Relaxed point defects in Ni4SiGe (P-62m)

Each is one defect in a periodic cell, named by the atoms that it adds and removes. Nearby atoms may have rearranged, and its site needn't be the most stable one. Unless it was free, the lattice is the bulk crystal's, which may come from another functional.

One interstitial C atom (CGe12Ni48Si12), relaxed in r2SCAN with the lattice free:
73
Lattice="0 0 -6.4276 -12.215 -0.0199 0 -6.0902 10.5524 0" pbc="T T T"
Ni -12.987 1.353 -6.398
Ge -3.047 1.776 -6.379
Ge -12.203 3.529 -6.422
Ni -3.851 3.947 -6.412
Ge -9.176 8.806 -6.414
Ni -4.564 0.019 -6.331
Ni -7.559 5.206 -6.348
Ni -8.502 -0.007 -4.827
Ni -2.35 0.005 -4.827
Ni -10.957 2.012 -4.827
Ni -5.095 2.161 -4.827
Ni -8.136 3.14 -4.827
Ni -14.062 3.273 -4.827
C -6.34 3.746 -4.827
Si -15.181 5.307 -4.827
Si -9.254 5.316 -4.827
Ni -5.365 5.368 -4.827
Ni -11.581 5.455 -4.827
Ni -13.891 7.28 -4.827
Ni -8.013 7.318 -4.827
Ni -11.164 8.379 -4.827
Ni -4.926 8.498 -4.827
Si -18.278 10.522 -4.827
Si -12.296 10.522 -4.827
Ni -4.564 0.019 -3.323
Ni -12.987 1.353 -3.257
Ge -3.047 1.776 -3.276
Ni -7.559 5.206 -3.306
Ni -6.89 1.364 -3.171
Ge -12.203 3.529 -3.233
Ni -9.947 3.939 -3.199
Ni -3.851 3.947 -3.243
Ni -13.664 5.302 -3.178
Ni -16.029 6.617 -3.223
Ni -9.968 6.642 -3.176
Si -12.202 7.036 -3.151
Ge -6.113 7.048 -3.207
Ge -15.25 8.769 -3.225
Ge -9.176 8.806 -3.241
Ni -12.975 9.162 -3.184
Ni -6.902 9.216 -3.212
Ni -16.759 10.519 -3.179
Ge -9.188 1.73 -3.146
Si -6.067 3.481 -2.989
Si -0.055 0.026 -1.613
Ni -2.413 0.051 -1.613
Ni -11.083 2.049 -1.613
Ni -4.858 2.006 -1.613
Ni -14.08 3.217 -1.613
Ni -7.932 3.263 -1.613
Ni -11.526 5.347 -1.613
Si -9.102 5.281 -1.613
Ni -5.42 5.254 -1.613
Si -3.05 5.281 -1.613
Ni -14.008 7.295 -1.613
Ni -7.98 7.311 -1.613
Ni -11.045 8.476 -1.613
Ni -4.944 8.499 -1.613
Ni -14.544 10.493 -1.613
Si -12.134 10.528 -1.613
Si -6.067 3.481 -0.237
Ni -6.89 1.364 -0.056
Ge -9.188 1.73 -0.08
Ni -9.968 6.642 -0.051
Si -12.202 7.036 -0.076
Ni -9.947 3.939 -0.028
Ni -13.664 5.302 -0.049
Ni -16.029 6.617 -0.004
Ge -6.113 7.048 -0.02
Ge -15.25 8.769 -0.002
Ni -12.975 9.162 -0.043
Ni -6.902 9.216 -0.015
Ni -16.759 10.519 -0.047
